Relaxed structures: amorphous Hf54Si24Sr11Zr11 oxide

A learned potential made each cell by melting and quenching, and DFT then relaxed it at 0 K.

A cell of the glass, with its volume free (Hf19O66Si8Sr4Zr4), relaxed in r2SCAN+rVV10:
101
Lattice="11.0038 0 0 0 11.0038 0 0 0 11.0038" pbc="T T T"
O 4.001 1.886 0.164
Sr 8.156 2.532 0.265
O 6.369 6.661 0.429
Hf 2.464 5.845 0.493
O 1.315 7.501 0.518
O 8.748 0.017 0.677
Hf 5.734 4.786 0.763
O 1.89 3.865 0.859
O 10.406 3.006 1.131
O 0.427 9.936 1.123
Zr 10.711 0.765 1.334
O 7.318 8.968 1.314
Si 6.255 7.737 1.636
O 4.197 5.858 1.698
O 4.823 8.491 1.706
O 3.644 10.924 1.93
O 1.376 1.583 1.974
O 6.813 1.587 1.977
O 7.326 4.271 1.956
Hf 3.389 1.865 2.057
O 4.843 3.505 2.198
Hf 7.691 10.867 2.443
Hf 0.711 3.84 2.565
O 1.868 5.684 2.624
Si 4.387 9.734 2.664
O 10.222 5.287 2.766
O 9.532 0.764 3.041
O 6.686 6.913 2.99
Sr 1.1 8.004 2.988
O 2.544 3.277 3.345
Hf 8.423 5.275 3.336
O 5.777 10.295 3.329
Hf 6.428 2.827 3.49
Hf 3.683 4.94 3.491
O 3.281 9.105 3.697
O 8.058 9.453 3.883
O 4.683 1.754 3.955
O 8.285 3.524 4.264
O 5.715 4.707 4.324
O 11.003 2.907 4.437
O 7.392 1.072 4.518
O 8.451 6.85 4.733
O 10.447 8.685 4.716
Si 8.874 8.441 4.818
O 2.276 1.229 5.007
Hf 9.355 1.716 4.974
O 4.005 6.608 5.008
Hf 6.043 6.636 5.035
Si 3.851 1.235 5.24
O 2.543 4.592 5.251
O 5.583 8.576 5.418
Zr 6.571 10.336 5.416
O 1.733 7.675 5.665
Hf 3.502 8.812 5.665
O 4.463 10.826 5.745
Hf 1.47 2.932 5.783
O 10.153 0.14 6.12
O 8.191 8.993 6.228
O 3.944 2.43 6.387
Hf 2.561 6.034 6.595
Hf 0.293 9.29 6.578
O 2.146 9.969 6.58
O 9.116 2.5 6.815
O 6.756 6.552 6.847
O 0.884 4.801 7.017
O 6.384 3.611 7.069
O 6.591 0.294 7.19
O 0.838 1.916 7.387
Si 4.824 3.406 7.388
O 10.339 7.624 7.428
O 4.043 4.825 7.514
O 3.83 7.752 7.571
Zr 8.287 7.589 7.743
Hf 10.176 1.021 8.12
Hf 8.057 3.736 8.205
O 8.825 5.647 8.152
Sr 2.633 0.449 8.414
Hf 10.885 5.728 8.41
O 1.594 7.016 8.358
O 0.242 10.225 8.427
Si 7.266 0.382 8.632
O 8.666 10.479 8.638
O 4.725 2.524 8.767
Si 2.903 7.828 8.941
O 8.014 1.812 8.967
Sr 5.565 6.254 8.954
O 10.025 3.68 9.1
O 7.107 8.138 9.193
O 2.266 2.763 9.434
O 2.475 9.264 9.51
O 6.51 10.804 9.917
Si 3.758 2.954 10.014
O 6.906 4.225 9.989
O 0.833 5.277 10.111
O 3.573 6.939 10.091
O 9.696 8.342 10.135
O 10.858 1.246 10.179
Hf 0.541 3.235 10.377
Zr 0.556 8.99 10.415
Hf 8.024 9.448 10.43
O 4.122 4.47 10.478

A cell of the glass, with its volume free (Hf18O64Si8Sr4Zr4), relaxed in r2SCAN+rVV10:
98
Lattice="10.7893 0 0 0 10.7893 0 0 0 10.7893" pbc="T T T"
Sr 8.99 2.371 0.082
Si 6.13 0.602 0.157
O 1.12 6.088 0.338
Hf 3.089 5.485 0.427
O 7.359 4.623 0.475
Hf 5.463 7.709 0.584
O 5.634 9.929 0.747
Si 1.819 2.437 0.864
O 4.952 5.815 0.979
O 9.614 5.848 1.006
O 6.934 1.513 1.186
O 2.947 3.575 1.179
O 0.355 2.814 1.335
Hf 3.706 10.343 1.374
O 0.077 8.377 1.566
O 2.323 1.131 1.681
O 7.135 7.629 1.767
Sr 5.429 3.278 1.949
O 4.198 8.462 2.08
Hf 7.995 5.37 2.282
Hf 0.39 6.533 2.341
O 8.764 9.549 2.42
O 2.531 6.184 2.493
O 8.732 3.556 2.551
Si 7.453 8.757 2.95
O 2.207 9.779 2.851
O 4.411 0.65 3.082
O 10.702 0.852 3.208
Hf 0.013 9.576 3.197
O 0.692 4.667 3.341
O 6.505 10.04 3.329
Hf 10.446 2.927 3.363
O 6.456 5.15 3.525
O 9.38 6.375 3.511
Hf 2.998 7.896 3.711
Zr 2.382 0.888 3.817
O 0.94 7.745 3.88
O 4.006 3.249 4.141
Hf 2.527 4.602 4.224
Si 5.287 10.608 4.211
O 7.292 7.898 4.313
Sr 8.388 0.617 4.624
O 1.466 2.585 4.597
O 3.875 6.175 4.669
O 4.264 9.458 4.737
O 9.621 9.31 4.802
O 9.482 2.783 5.111
Zr 9.062 7.477 5.244
O 1.338 10.624 5.197
O 5.958 0.807 5.324
Hf 5.977 5.557 5.44
O 3.37 1.042 5.725
O 2.546 8.006 5.749
O 6.74 3.662 5.923
Zr 4.799 2.673 6.06
O 1.918 4.926 6.096
O 7.631 6.361 6.381
Hf 1.33 1.531 6.455
O 4.485 4.618 6.588
Hf 3.171 9.758 6.59
Hf 3.161 6.455 6.819
O 5.109 7.097 6.757
Zr 8.622 3.271 6.907
O 10.148 7.711 6.941
O 8.099 1.371 6.969
O 10.105 5.014 7.248
O 7.545 9.226 7.25
O 10.771 2.508 7.544
O 2.642 2.712 7.512
O 4.87 10.001 7.483
Hf 6.616 0.161 7.653
O 1.723 0.025 7.768
Si 10.515 6.489 7.848
O 5.177 1.884 7.895
Hf 6.653 7.533 7.887
Hf 1.181 4.125 8.088
O 1.336 6.25 8.145
O 3.04 8.257 8.11
O 7.889 3.515 8.896
O 6.563 5.769 8.885
Hf 3.923 2.605 9.282
O 2.869 4.47 9.39
O 9.831 6.65 9.359
Hf 1.05 0.005 9.643
O 6.98 0.378 9.598
Si 2.49 8.422 9.611
O 0.898 8.742 9.611
Si 6.815 4.439 9.719
O 10.743 4.197 9.773
O 6.537 8.192 9.783
O 5.402 3.658 10.01
O 1.957 1.912 10.085
O 10.081 0.258 10.26
O 3.422 7.388 10.443
O 2.867 9.887 10.366
Si 10.492 5.619 10.46
Sr 9.064 8.856 10.701
O 4.57 1.221 10.786

A cell of the glass, with its volume free (Hf19O66Si9Sr4Zr3), relaxed in r2SCAN+rVV10:
101
Lattice="11.0752 0 0 0 11.0752 0 0 0 11.0752" pbc="T T T"
O 4.984 4.63 0.024
O 9.599 3.611 0.212
O 10.311 9.614 0.281
Sr 4.748 10.658 0.279
O 7.981 5.953 0.418
O 1.08 4.91 0.454
Hf 0.435 3.09 0.702
O 4.976 8.305 0.682
O 2.051 7.331 0.77
Hf 8.485 1.929 0.93
O 2.391 0.106 1.065
Hf 5.508 3.241 1.36
O 4.131 1.903 1.741
Hf 8.67 9.474 1.652
O 7.755 0.235 1.868
O 10.224 2.019 2.038
Si 8.28 6.267 1.971
Hf 3.804 7.559 1.996
O 7.412 3.206 2.05
O 9.308 7.522 2.199
Sr 0.657 8.757 2.179
Si 2.732 1.15 2.255
O 1.614 2.389 2.278
O 3.701 5.691 2.708
O 9.046 5.055 2.787
O 6.87 6.43 2.753
O 2.793 8.966 2.905
O 5.014 10.739 3.009
O 9.991 10.125 3.169
O 5.527 4.028 3.321
O 7.477 9.12 3.285
O 2.677 0.5 3.76
Hf 0.065 2.58 3.817
O 4.868 8.062 3.788
Hf 6.745 11.03 3.782
O 0.425 4.524 3.89
Hf 7.506 4.055 3.966
Si 4.348 4.961 3.967
O 6.928 1.895 4.373
Zr 10.216 5.864 4.414
O 0.386 7.464 4.41
Hf 3.893 9.755 4.417
Zr 6.705 7.658 4.469
O 9.311 3.05 4.575
O 3.349 3.962 4.686
Si 9.964 10.529 4.715
O 10.957 0.728 4.891
O 8.058 5.893 4.938
O 5.111 5.879 5.107
O 1.583 2.485 5.192
O 1.754 9.596 5.313
O 8.504 11.023 5.307
O 6.053 9.924 5.385
Si 0.644 8.467 5.687
Hf 1.854 0.586 5.819
O 10.346 9.365 5.764
Hf 8.171 2.002 6.011
Si 2.475 3.669 6.039
O 7.367 3.833 6.161
O 7.798 8.034 6.224
O 3.684 10.991 6.187
O 10.18 5.678 6.442
O 2.659 5.337 6.588
O 4.04 8.327 6.618
O 3.473 2.623 6.895
Hf 4.368 6.449 6.937
O 0.902 7.677 7.048
O 1.134 3.717 7.117
Zr 8.043 5.728 7.069
Hf 7.594 9.82 7.07
O 7.116 0.99 7.481
O 6.262 6.364 7.493
O 9.348 2.322 7.636
O 1.078 0.88 7.652
Hf 0.86 5.732 7.66
Hf 4.33 9.985 7.86
Hf 0.087 2.526 8.347
Si 4.061 2.352 8.369
O 6.169 9.421 8.397
O 9.121 9.714 8.359
O 5.42 3.326 8.664
O 4.365 0.86 8.785
O 8.716 6.818 8.849
O 7.979 4.287 8.893
O 4.275 5.807 8.906
Hf 7.458 2.303 9.024
O 10.809 4.523 8.951
O 1.727 6.334 9.334
O 3.284 9.582 9.385
O 3.198 3.304 9.452
Si 4.439 4.396 9.605
Hf 9.395 8.521 9.863
Sr 6.164 7.212 10.028
Sr 1.282 10.695 10.023
O 8.754 1.333 10.122
Hf 9.304 5.227 10.111
O 0.664 1.988 10.203
O 10.671 6.892 10.644
Si 1.19 6.385 10.849
O 6.509 2.208 10.96
O 7.835 8.798 11.009

A cell of the glass, with its volume free (Hf19O65Si8Sr3Zr4), relaxed in r2SCAN+rVV10:
99
Lattice="10.913 0 0 0 10.913 0 0 0 10.913" pbc="T T T"
O 10.782 6.417 0.015
Hf 10.872 10.24 0.039
Si 1.471 6.791 0.23
O 1.372 0.734 0.322
O 8.706 3.658 0.381
O 3.762 10.41 0.466
Hf 6.138 6.831 0.664
O 4.236 6.982 0.862
O 9.384 0.371 1.036
Hf 5.003 3.123 1.044
O 6.421 4.729 0.967
Hf 9.257 7.391 1.147
Si 2.731 0.542 1.169
O 7.48 8.245 1.408
O 3.638 1.794 1.58
O 7.098 2.107 1.733
O 1.859 6.373 1.744
O 10.589 8.978 1.662
Hf 7.99 3.881 2.344
O 8.691 5.815 2.316
Sr 7.37 10.53 2.373
O 2.134 10.734 2.546
O 4.266 4.368 2.706
Hf 3.771 6.507 2.774
O 5.893 6.539 2.757
O 3.866 8.661 2.878
O 9.709 3.312 3.222
Si 10.543 9.002 3.272
Si 2.619 9.463 3.391
O 9.465 7.816 3.467
Sr 0.188 5.45 3.638
O 5.681 2.612 3.779
O 1.186 8.686 3.759
Zr 7.468 6.784 3.916
O 10.175 10.389 3.984
Si 4.471 3.651 4.165
O 2.48 5.583 4.232
O 6.865 8.754 4.2
O 7.503 4.622 4.304
O 7.987 1.32 4.437
O 5.692 0.155 4.686
O 0.766 1.762 4.658
Si 6.412 1.571 4.809
O 3.265 2.792 4.798
O 4.343 7.259 4.828
Hf 9.735 2.306 4.896
O 2.962 10.028 4.903
Hf 5.066 9.136 5.039
Hf 0.989 10.761 5.231
O 4.971 4.654 5.361
O 10.538 6.678 5.688
O 0.276 3.948 5.815
O 6.984 6.558 5.929
Hf 3.311 6 5.969
Sr 8.359 9.774 5.957
O 6.387 2.336 6.24
Hf 1.939 2.772 6.218
Hf 6.918 4.571 6.325
O 0.169 9.272 6.311
O 10.046 0.705 6.358
O 8.889 3.539 6.448
Si 0.432 7.676 6.582
O 2.072 7.466 6.775
O 5.797 8.923 6.801
O 1.808 0.844 6.862
Si 10.299 3.94 7.236
O 2.83 4.313 7.297
O 4.534 6.4 7.542
O 7.391 0.081 7.896
O 0.274 2.733 7.951
Zr 6.265 7.335 7.969
O 8.28 8.227 7.984
Hf 0.079 0.753 8.074
O 5.763 3.912 8.124
O 7.717 5.587 8.11
O 0.135 7.657 8.207
Hf 6.341 1.842 8.264
O 10.294 5.098 8.287
O 4.701 0.867 8.731
O 3.831 8.971 8.741
Hf 2.023 8.376 8.882
O 8.137 2.669 8.959
Hf 3.937 5.009 9.003
Zr 9.413 6.742 8.979
O 0.993 10.134 9.025
Hf 7.998 9.769 9.368
O 9.591 0.323 9.491
O 5.676 5.943 9.714
O 6.305 8.553 9.732
Hf 7.238 4.415 9.848
O 2.359 6.355 9.765
Hf 4.906 10.199 9.831
O 6.189 2.601 10.333
O 9.478 8.666 10.301
O 6.851 0.01 10.615
O 3.856 3.902 10.589
O 8.147 6.319 10.569
Zr 8.255 1.725 10.89
O 1.499 8.436 10.854

A cell of the glass, with its volume free (Hf18O64Si8Sr4Zr4), relaxed in r2SCAN+rVV10:
98
Lattice="10.9711 0 0 0 10.9711 0 0 0 10.9711" pbc="T T T"
O 7.691 0.815 0.13
O 10.176 2.829 0.154
Hf 7.913 3.044 0.151
Hf 1.664 1.969 0.257
Zr 5.65 7.597 0.323
O 8.58 4.975 0.423
Si 2.618 6.494 0.431
O 3.409 2.893 0.487
Hf 10.787 4.859 0.478
O 5.982 3.398 0.612
O 10.461 6.942 0.636
O 4.178 6.225 0.766
O 2.342 8.069 0.915
O 1.67 5.469 1.284
O 9.527 9.356 1.316
Hf 3.422 9.925 1.355
Hf 0.411 8.615 1.575
O 6.503 6.61 2.007
O 1.551 2.173 2.184
O 8.127 2.707 2.16
O 4.629 8.577 2.208
O 1.514 10.274 2.191
Sr 8.018 0.057 2.447
O 10.289 4.303 2.42
O 4.035 0.345 2.626
Sr 8.839 6.61 2.579
Sr 3.308 4.081 2.708
Si 9.48 3.009 2.991
O 10.146 1.5 3.12
Hf 5.469 7.376 3.441
O 0.083 7.867 3.42
O 7.318 8.839 3.397
Hf 0.988 0.874 3.593
Si 4.414 0.75 4.135
O 4.27 5.959 4.069
O 5.929 0.293 4.485
O 4.026 2.288 4.465
O 0.069 10.275 4.51
O 9.203 3.371 4.566
O 2.017 4.634 4.737
Si 0.513 8.703 4.759
O 8.426 7.182 5.013
Si 7.51 8.511 4.958
O 2.085 8.569 5.067
O 3.422 0.027 5.284
O 1.296 1.971 5.283
O 6.001 7.972 5.361
Hf 3.397 5.697 5.862
O 8.141 1.315 5.964
Si 8.643 2.867 6.016
Hf 0.672 4.037 6.041
O 7.89 9.647 6.038
O 10.606 8.33 6.073
O 10.155 5.283 6.174
Hf 6.483 0.261 6.436
Zr 3.099 1.952 6.442
O 7.464 3.798 6.529
Hf 3.018 9.436 6.694
Sr 10.009 10.796 6.68
O 5.3 5.597 6.83
Hf 9.428 6.921 6.77
O 3.685 7.51 6.774
O 10.007 2.74 6.938
O 3.69 3.858 6.924
O 5.377 1.878 6.952
O 1.731 5.528 7.138
O 5.163 9.733 7.241
O 1.186 10.03 7.335
Hf 5.645 7.493 7.457
Hf 5.814 3.822 7.64
O 1.409 3.047 7.739
O 7.553 6.738 7.68
O 3.166 0.653 7.972
O 6.812 0.083 8.585
Hf 2.497 4.597 8.749
O 9.703 7.335 8.801
O 3.207 9.283 8.849
Hf 10.556 2.838 8.992
O 8.626 2.022 9.137
O 7.087 4.243 9.238
Hf 1.55 10.334 9.247
O 9.144 10.352 9.212
Zr 4.723 10.746 9.187
O 10.02 4.779 9.302
O 4.405 4.016 9.35
O 5.399 7.215 9.371
Hf 8.256 5.863 9.525
Si 8.052 0.544 9.551
O 0.6 1.147 9.587
O 2.302 6.241 9.835
O 5.117 1.606 9.883
O 1.266 3.727 10.172
Zr 9.451 8.658 10.311
O 0.455 9.223 10.45
Si 4.777 2.995 10.612
O 7.709 7.553 10.668
O 2.778 0.228 10.786
O 5.003 9.61 10.913

A cell of the glass, with its volume free (Hf18O64Si8Sr4Zr4), relaxed in r2SCAN+rVV10:
98
Lattice="10.8116 0 0 0 10.8116 0 0 0 10.8116" pbc="T T T"
O 7.713 0.499 0.172
O 5.159 0.212 0.256
O 7.9 5.376 0.443
O 6.089 8.376 0.387
Si 1.668 7.323 0.486
O 9.711 7.214 0.588
O 3.248 7.566 0.634
Zr 4.1 9.526 0.91
O 1.001 8.702 1.098
Hf 1.065 0.026 1.242
Sr 3.673 2.121 1.167
Hf 6.57 4.163 1.348
O 1.135 5.959 1.268
Hf 9.733 5.318 1.421
Si 8.168 0.243 1.702
O 1.325 1.905 1.844
O 9.098 9.768 1.818
O 8.911 1.747 1.868
Hf 6.086 7.36 2.112
O 3.02 10.64 2.103
O 5.914 2.5 2.285
O 5.403 5.525 2.257
Zr 10.318 8.238 2.492
O 10.734 3.886 2.725
O 6.939 0.129 2.806
O 8.163 4.342 2.774
O 4.691 8.521 2.783
Si 1.292 3.001 3.058
O 2.699 3.723 3.14
Sr 2.968 6.079 3.106
O 9.756 6.402 3.122
O 0.539 10.271 3.159
Si 6.271 1.49 3.503
O 7.419 7.412 3.493
Hf 9.39 2.645 3.754
O 1.099 7.781 3.888
O 9.36 0.737 4.282
O 4.98 1.065 4.351
O 0.673 2.255 4.392
Hf 8.326 5.731 4.424
O 9.546 8.939 4.402
Sr 3.02 9.966 4.501
Si 10.393 10.379 4.472
O 7.364 2.044 4.567
Sr 7.098 9.375 5.04
O 8.871 3.888 5.292
O 5.518 3.737 5.461
O 4.179 5.913 5.666
O 6.847 6.055 5.737
Hf 0.11 7.855 5.722
O 9.753 6.197 5.796
O 2.874 1.162 5.917
O 1.077 4.377 5.932
O 0.403 10.156 5.857
Hf 4.644 2.088 6.141
O 4.899 9.616 6.125
Si 5.57 5.194 6.173
Zr 1.365 2.246 6.616
O 1.75 7.271 6.584
O 8.36 10.804 6.59
Hf 8.069 1.997 6.663
O 10.105 2.186 6.654
Hf 2.532 5.499 6.7
Hf 10.063 4.454 6.99
O 3.355 3.374 7.192
O 9.761 8.448 7.297
O 6.157 1.751 7.428
Si 4.723 9.328 7.68
O 5.619 4.949 7.832
O 8.253 3.847 7.858
Hf 9.843 10.481 7.921
O 1.153 0.718 8.123
O 5.294 7.897 8.209
O 3.205 9.699 8.165
O 0.702 3.528 8.283
O 10.246 5.741 8.537
O 2.71 5.506 8.627
O 5.869 10.204 8.584
O 8.614 1.311 8.713
Si 1.879 10.285 8.911
O 7.859 6.821 9.02
O 0.568 9.318 8.981
Hf 4.073 4.08 9.172
Hf 7.238 4.92 9.229
Zr 9.998 7.652 9.256
O 8.675 9.372 9.309
Hf 6.854 8.501 9.386
Hf 6.272 1.154 9.597
O 4.639 2.241 9.591
Hf 1.048 4.796 9.776
O 1.116 6.974 9.828
O 7.299 3.003 10.391
O 5.508 4.799 10.418
O 2.418 10.543 10.448
Hf 9.258 2.054 10.501
O 2.617 3.833 10.544
O 10.61 0.67 10.647
O 10.219 3.882 10.779
